Relaxed surfaces of SbTe (P-3m1)

Miller indices refer to the conventional cell with roughly a = 4.3 Å, c = 24.9 Å. A slab's termination, or an adsorbate's site, needn't be the most stable one. Unless it was free, the lattice is the bulk crystal's, which may come from another functional.

A (0001) slab (6 Sb and 6 Te atoms), relaxed in RPBE:
12
Lattice="4.3368 0 0 -2.1684 3.7557 0 0 0 35.4234" pbc="T T F"
Te 0 2.504 3.703
Sb 0 0 5.419
Te 2.168 1.252 7.44
Sb 0 2.504 9.462
Te 0 0 11.177
Sb 2.168 1.252 16.925
Sb 0 2.504 18.499
Te 0 0 24.247
Sb 2.168 1.252 25.961
Te 0 2.504 27.983
Sb 0 0 30.004
Te 2.168 1.252 31.721

A (0001) slab with H added as an adsorbate (1 H, 18 Sb and 18 Te atoms, net moment 0.9 μB), relaxed in RPBE with the first 30 atoms held:
37
Lattice="0 7.5115 0 -6.5051 3.7557 0 0 0 35.4234" pbc="T T F"
Te -4.337 2.504 2.453
Te 0 2.504 2.453
Te -2.168 6.26 2.453
Sb 0 0 4.169
Sb -2.168 3.756 4.169
Sb -4.337 7.511 4.169
Te -2.168 1.252 6.19
Te -4.337 5.008 6.19
Te 0 5.008 6.19
Sb -4.337 2.504 8.212
Sb 0 2.504 8.212
Sb -2.168 6.26 8.212
Te 0 0 9.927
Te -2.168 3.756 9.927
Te -4.337 7.511 9.927
Sb -2.168 1.252 15.675
Sb -4.337 5.008 15.675
Sb 0 5.008 15.675
Sb -4.337 2.504 17.249
Sb 0 2.504 17.249
Sb -2.168 6.26 17.249
Te 0 0 22.997
Te -2.168 3.756 22.997
Te -4.337 7.511 22.997
Sb -2.168 1.252 24.711
Sb -4.337 5.008 24.711
Sb 0 5.008 24.711
Te -4.337 2.504 26.733
Te 0 2.504 26.733
Te -2.168 6.26 26.733
Sb -2.093 3.714 28.721
Sb -0.062 7.502 28.759
Sb -4.359 7.572 28.759
Te -0.038 5.034 30.447
Te -2.209 8.785 30.448
Te -4.589 5.155 30.734
H -5.897 5.913 31.532

A (0001) slab (18 Sb and 18 Te atoms), relaxed in RPBE with the first 30 atoms held:
36
Lattice="0 7.5115 0 -6.5051 3.7557 0 0 0 35.4234" pbc="T T F"
Te -4.337 2.504 2.453
Te 0 2.504 2.453
Te -2.168 6.26 2.453
Sb 0 0 4.169
Sb -2.168 3.756 4.169
Sb -4.337 7.511 4.169
Te -2.168 1.252 6.19
Te -4.337 5.008 6.19
Te 0 5.008 6.19
Sb -4.337 2.504 8.212
Sb 0 2.504 8.212
Sb -2.168 6.26 8.212
Te 0 0 9.927
Te -2.168 3.756 9.927
Te -4.337 7.511 9.927
Sb -2.168 1.252 15.675
Sb -4.337 5.008 15.675
Sb 0 5.008 15.675
Sb -4.337 2.504 17.249
Sb 0 2.504 17.249
Sb -2.168 6.26 17.249
Te 0 0 22.997
Te -2.168 3.756 22.997
Te -4.337 7.511 22.997
Sb -2.168 1.252 24.711
Sb -4.337 5.008 24.711
Sb 0 5.008 24.711
Te -4.337 2.504 26.733
Te 0 2.504 26.733
Te -2.168 6.26 26.733
Sb -2.158 3.75 28.76
Sb -4.33 7.509 28.77
Sb -6.499 11.263 28.77
Te -2.162 1.249 30.477
Te -4.327 5.002 30.473
Te -6.499 8.76 30.477
